Relaxed structures from a DFT study of SiCl3N(CH3)2 adsorbed on Si-terminated TiSi(210) (axes b < c < a)

They can include metastable forms and reference structures, such as a clean host or a free molecule. Learned potentials proposed many of the starting structures, and made any amorphous part.

A slab (C2Cl3H6NSi33Ti32), relaxed in rev-vdW-DF2 with the first 36 atoms held:
77
Lattice="10.9641 0 0 -4.5495 8.8918 0 0 0 27.5" pbc="T T F"
Si -0.157 1.901 6
Si 4.657 3.206 6
Si -2.432 6.347 6
Si 2.382 7.652 6
Ti 2.087 3.151 6.142
Ti 6.984 4.295 6.142
Ti -0.188 7.597 6.142
Ti 4.709 8.741 6.142
Ti 1.447 0.019 6.636
Ti 6.344 1.162 6.636
Ti -0.828 4.465 6.636
Ti 4.069 5.608 6.636
Si 3.774 1.107 6.778
Si 8.588 2.413 6.778
Si 1.499 5.553 6.778
Si 6.313 6.859 6.778
Si 8.401 0.67 8.426
Si 2.251 1.975 8.426
Si 6.126 5.116 8.426
Si -0.024 6.421 8.426
Ti -0.319 1.92 8.568
Ti 4.578 3.064 8.568
Ti -2.594 6.366 8.568
Ti 2.303 7.51 8.568
Ti 7.73 3.234 9.062
Ti 1.663 4.377 9.062
Ti 5.455 7.68 9.062
Ti -0.612 8.823 9.062
Si 6.182 1.181 9.204
Si -0.907 4.322 9.204
Si 3.907 5.627 9.204
Si -3.182 8.768 9.204
Si -0.155 0.744 10.852
Si 3.72 3.885 10.852
Si -2.43 5.19 10.852
Si 1.445 8.331 10.852
Ti 8.233 0.694 11.05
Ti 2.172 1.825 11.038
Ti 5.952 5.146 11.032
Ti -0.102 6.268 11.033
Ti 5.318 2.005 11.512
Ti -0.752 3.142 11.512
Ti 3.051 6.447 11.498
Ti -3.018 7.585 11.49
Si 7.618 3.143 11.628
Si 1.517 4.345 11.62
Si -0.754 8.795 11.616
Si 5.357 7.57 11.684
Ti 3.578 3.92 13.346
Ti -2.486 5.087 13.344
Ti 1.312 8.376 13.346
Ti -0.223 0.645 13.367
Si 1.302 2.729 13.533
Si 6.165 3.944 13.499
Si -0.958 7.179 13.514
Si 3.897 8.373 13.533
Ti 2.946 0.837 13.753
Ti 7.861 1.914 13.769
Ti 0.649 5.271 13.754
Ti 5.581 6.369 13.971
Si 2.92 6.29 14.138
Si -3.191 7.655 14.121
Si 5.238 1.851 14.188
Si -0.944 3.194 14.192
H 5.072 4.098 16.335
H 7.357 4.918 16.279
N 5.64 6.129 16.565
H 3.715 5.191 16.697
H -3.237 6.591 16.762
C 4.763 4.969 16.932
C 7.044 5.748 16.929
Cl -0.158 0.312 16.998
Cl 3.172 7.981 17.244
Si 5.15 7.563 17.485
H 4.866 4.722 18.003
H 7.101 5.423 17.982
Cl 5.451 7.2 19.49

A slab (C2Cl3H6NSi33Ti32), relaxed in rev-vdW-DF2 with the first 36 atoms held:
77
Lattice="10.9641 0 0 -4.5495 8.8918 0 0 0 27.5" pbc="T T F"
Si -0.157 1.901 6
Si 4.657 3.206 6
Si -2.432 6.347 6
Si 2.382 7.652 6
Ti 2.087 3.151 6.142
Ti 6.984 4.295 6.142
Ti -0.188 7.597 6.142
Ti 4.709 8.741 6.142
Ti 1.447 0.019 6.636
Ti 6.344 1.162 6.636
Ti -0.828 4.465 6.636
Ti 4.069 5.608 6.636
Si 3.774 1.107 6.778
Si 8.588 2.413 6.778
Si 1.499 5.553 6.778
Si 6.313 6.859 6.778
Si 8.401 0.67 8.426
Si 2.251 1.975 8.426
Si 6.126 5.116 8.426
Si -0.024 6.421 8.426
Ti -0.319 1.92 8.568
Ti 4.578 3.064 8.568
Ti -2.594 6.366 8.568
Ti 2.303 7.51 8.568
Ti 7.73 3.234 9.062
Ti 1.663 4.377 9.062
Ti 5.455 7.68 9.062
Ti -0.612 8.823 9.062
Si 6.182 1.181 9.204
Si -0.907 4.322 9.204
Si 3.907 5.627 9.204
Si -3.182 8.768 9.204
Si -0.155 0.744 10.852
Si 3.72 3.885 10.852
Si -2.43 5.19 10.852
Si 1.445 8.331 10.852
Ti 8.229 0.696 11.036
Ti 2.173 1.821 11.047
Ti 5.955 5.142 11.036
Ti -0.1 6.264 11.035
Ti 5.316 1.997 11.511
Ti -0.746 3.144 11.506
Ti 3.043 6.447 11.494
Ti -3.022 7.585 11.511
Si 7.619 3.138 11.625
Si 5.346 7.584 11.622
Si -0.752 8.785 11.628
Si 1.518 4.349 11.653
Ti 3.598 3.899 13.349
Ti -0.204 0.62 13.353
Ti -2.489 5.066 13.351
Ti 1.322 8.354 13.357
Si 1.311 2.716 13.534
Si 6.18 3.915 13.532
Si -0.96 7.156 13.511
Si 3.912 8.361 13.52
Ti 2.942 0.818 13.77
Ti 7.862 1.896 13.76
Ti 5.604 6.349 13.758
Ti 0.676 5.264 13.87
Si 2.988 6.266 14.134
Si 5.238 1.831 14.186
Si -0.948 3.15 14.163
Si -3.199 7.62 14.193
H 5.162 6.326 16.429
H 4.166 4.084 16.456
Cl 0.376 5.278 16.527
Cl 1.622 8.366 17.143
H 4.319 7.681 17.227
C 4.553 6.614 17.314
H 2.676 3.792 17.39
C 3.61 4.368 17.37
N 3.346 5.805 17.357
Si 1.786 6.392 17.627
H 4.217 4.087 18.249
H 5.178 6.448 18.21
Cl 1.12 6.133 19.557

A slab (C2Cl3H6NSi33Ti32), relaxed in rev-vdW-DF2 with the first 36 atoms held:
77
Lattice="10.9641 0 0 -4.5495 8.8918 0 0 0 27.5" pbc="T T F"
Si -0.157 1.901 6
Si 4.657 3.206 6
Si -2.432 6.347 6
Si 2.382 7.652 6
Ti 2.087 3.151 6.142
Ti 6.984 4.295 6.142
Ti -0.188 7.597 6.142
Ti 4.709 8.741 6.142
Ti 1.447 0.019 6.636
Ti 6.344 1.162 6.636
Ti -0.828 4.465 6.636
Ti 4.069 5.608 6.636
Si 3.774 1.107 6.778
Si 8.588 2.413 6.778
Si 1.499 5.553 6.778
Si 6.313 6.859 6.778
Si 8.401 0.67 8.426
Si 2.251 1.975 8.426
Si 6.126 5.116 8.426
Si -0.024 6.421 8.426
Ti -0.319 1.92 8.568
Ti 4.578 3.064 8.568
Ti -2.594 6.366 8.568
Ti 2.303 7.51 8.568
Ti 7.73 3.234 9.062
Ti 1.663 4.377 9.062
Ti 5.455 7.68 9.062
Ti -0.612 8.823 9.062
Si 6.182 1.181 9.204
Si -0.907 4.322 9.204
Si 3.907 5.627 9.204
Si -3.182 8.768 9.204
Si -0.155 0.744 10.852
Si 3.72 3.885 10.852
Si -2.43 5.19 10.852
Si 1.445 8.331 10.852
Ti 8.229 0.696 11.036
Ti 2.173 1.821 11.047
Ti 5.955 5.141 11.037
Ti -0.1 6.264 11.035
Ti 5.316 1.997 11.511
Ti -0.746 3.144 11.506
Ti 3.043 6.447 11.494
Ti -3.022 7.585 11.511
Si 7.619 3.137 11.625
Si 5.346 7.583 11.622
Si -0.752 8.785 11.628
Si 1.518 4.349 11.653
Ti 3.598 3.899 13.349
Ti -0.204 0.62 13.353
Ti -2.489 5.066 13.351
Ti 1.322 8.354 13.356
Si 1.311 2.715 13.534
Si 6.18 3.915 13.532
Si -0.96 7.156 13.511
Si 3.912 8.36 13.521
Ti 2.942 0.817 13.77
Ti 7.862 1.895 13.76
Ti 5.603 6.349 13.758
Ti 0.676 5.264 13.87
Si 2.988 6.266 14.134
Si 5.238 1.83 14.187
Si -0.948 3.15 14.163
Si -3.199 7.62 14.193
H 4.146 4.051 16.442
H 5.166 6.282 16.425
Cl 0.372 5.281 16.527
H 4.34 7.643 17.233
Cl 1.65 8.355 17.154
C 4.563 6.572 17.313
H 2.657 3.769 17.381
C 3.597 4.336 17.36
N 3.348 5.776 17.356
Si 1.794 6.377 17.63
H 4.204 4.043 18.235
H 5.189 6.395 18.206
Cl 1.128 6.116 19.56

A slab (C2Cl3H6NSi33Ti32), relaxed in rev-vdW-DF2 with the first 36 atoms held:
77
Lattice="10.9641 0 0 -4.5495 8.8918 0 0 0 27.5" pbc="T T F"
Si -0.157 1.901 6
Si 4.657 3.206 6
Si -2.432 6.347 6
Si 2.382 7.652 6
Ti 2.087 3.151 6.142
Ti 6.984 4.295 6.142
Ti -0.188 7.597 6.142
Ti 4.709 8.741 6.142
Ti 1.447 0.019 6.636
Ti 6.344 1.162 6.636
Ti -0.828 4.465 6.636
Ti 4.069 5.608 6.636
Si 3.774 1.107 6.778
Si 8.588 2.413 6.778
Si 1.499 5.553 6.778
Si 6.313 6.859 6.778
Si 8.401 0.67 8.426
Si 2.251 1.975 8.426
Si 6.126 5.116 8.426
Si -0.024 6.421 8.426
Ti -0.319 1.92 8.568
Ti 4.578 3.064 8.568
Ti -2.594 6.366 8.568
Ti 2.303 7.51 8.568
Ti 7.73 3.234 9.062
Ti 1.663 4.377 9.062
Ti 5.455 7.68 9.062
Ti -0.612 8.823 9.062
Si 6.182 1.181 9.204
Si -0.907 4.322 9.204
Si 3.907 5.627 9.204
Si -3.182 8.768 9.204
Si -0.155 0.744 10.852
Si 3.72 3.885 10.852
Si -2.43 5.19 10.852
Si 1.445 8.331 10.852
Ti 8.227 0.699 11.036
Ti 2.172 1.821 11.037
Ti 5.956 5.144 11.043
Ti -0.102 6.268 11.039
Ti 5.324 2.001 11.492
Ti -0.75 3.14 11.508
Ti 3.043 6.447 11.506
Ti -3.026 7.588 11.514
Si 1.519 4.345 11.62
Si 5.341 7.589 11.629
Si -0.755 8.789 11.624
Si 7.624 3.133 11.656
Ti 3.588 3.916 13.344
Ti -0.215 0.636 13.353
Ti -2.493 5.088 13.355
Ti 1.307 8.359 13.359
Si 1.307 2.73 13.522
Si 6.173 3.927 13.524
Si -0.972 7.174 13.534
Si 3.895 8.375 13.517
Ti 2.925 0.83 13.757
Ti 0.664 5.276 13.757
Ti 5.59 6.357 13.768
Ti 7.856 1.914 13.874
Si 5.208 1.841 14.126
Si -0.926 3.207 14.173
Si 2.966 6.278 14.173
Si -3.216 7.634 14.199
H 2.984 1.988 16.325
Cl 7.911 1.887 16.572
H 4.382 3.992 16.576
H 3.521 0.434 17.047
Cl 1.396 8.084 17.072
C 3.501 1.522 17.19
N 4.851 2.065 17.294
C 4.888 3.52 17.437
H 5.925 3.886 17.456
Si 6.232 1.141 17.599
H 2.909 1.748 18.095
H 4.383 3.841 18.365
Cl 6.866 1.219 19.555

A slab (C2Cl3H6NSi33Ti32), relaxed in rev-vdW-DF2 with the first 36 atoms held:
77
Lattice="10.9641 0 0 -4.5495 8.8918 0 0 0 27.5" pbc="T T F"
Si -0.157 1.901 6
Si 4.657 3.206 6
Si -2.432 6.347 6
Si 2.382 7.652 6
Ti 2.087 3.151 6.142
Ti 6.984 4.295 6.142
Ti -0.188 7.597 6.142
Ti 4.709 8.741 6.142
Ti 1.447 0.019 6.636
Ti 6.344 1.162 6.636
Ti -0.828 4.465 6.636
Ti 4.069 5.608 6.636
Si 3.774 1.107 6.778
Si 8.588 2.413 6.778
Si 1.499 5.553 6.778
Si 6.313 6.859 6.778
Si 8.401 0.67 8.426
Si 2.251 1.975 8.426
Si 6.126 5.116 8.426
Si -0.024 6.421 8.426
Ti -0.319 1.92 8.568
Ti 4.578 3.064 8.568
Ti -2.594 6.366 8.568
Ti 2.303 7.51 8.568
Ti 7.73 3.234 9.062
Ti 1.663 4.377 9.062
Ti 5.455 7.68 9.062
Ti -0.612 8.823 9.062
Si 6.182 1.181 9.204
Si -0.907 4.322 9.204
Si 3.907 5.627 9.204
Si -3.182 8.768 9.204
Si -0.155 0.744 10.852
Si 3.72 3.885 10.852
Si -2.43 5.19 10.852
Si 1.445 8.331 10.852
Ti 8.229 0.697 11.034
Ti 2.174 1.821 11.046
Ti 5.955 5.141 11.037
Ti -0.101 6.264 11.036
Ti 5.317 1.996 11.512
Ti -0.746 3.144 11.505
Ti 3.044 6.447 11.494
Ti -3.022 7.585 11.512
Si 7.617 3.138 11.625
Si 5.347 7.583 11.62
Si -0.754 8.784 11.627
Si 1.519 4.349 11.653
Ti 1.322 8.353 13.345
Ti -0.206 0.621 13.351
Ti 3.594 3.904 13.363
Ti -2.489 5.066 13.353
Si 1.308 2.716 13.533
Si 6.178 3.914 13.535
Si -0.96 7.156 13.517
Si 3.911 8.363 13.512
Ti 2.942 0.816 13.769
Ti 7.861 1.895 13.758
Ti 5.602 6.35 13.758
Ti 0.677 5.267 13.862
Si 2.983 6.28 14.14
Si 5.242 1.822 14.189
Si -0.95 3.15 14.159
Si -3.201 7.622 14.194
Cl 0.403 5.353 16.55
H 4.894 7.449 16.507
H 2.77 8.679 16.585
Cl 3.267 3.667 17.113
H 4.99 5.801 17.199
N 3.096 6.738 17.34
C 4.554 6.8 17.336
H 1.36 7.956 17.392
C 2.454 8.049 17.436
Si 2.206 5.332 17.627
H 4.94 7.226 18.28
H 2.728 8.559 18.377
Cl 1.551 5.123 19.567
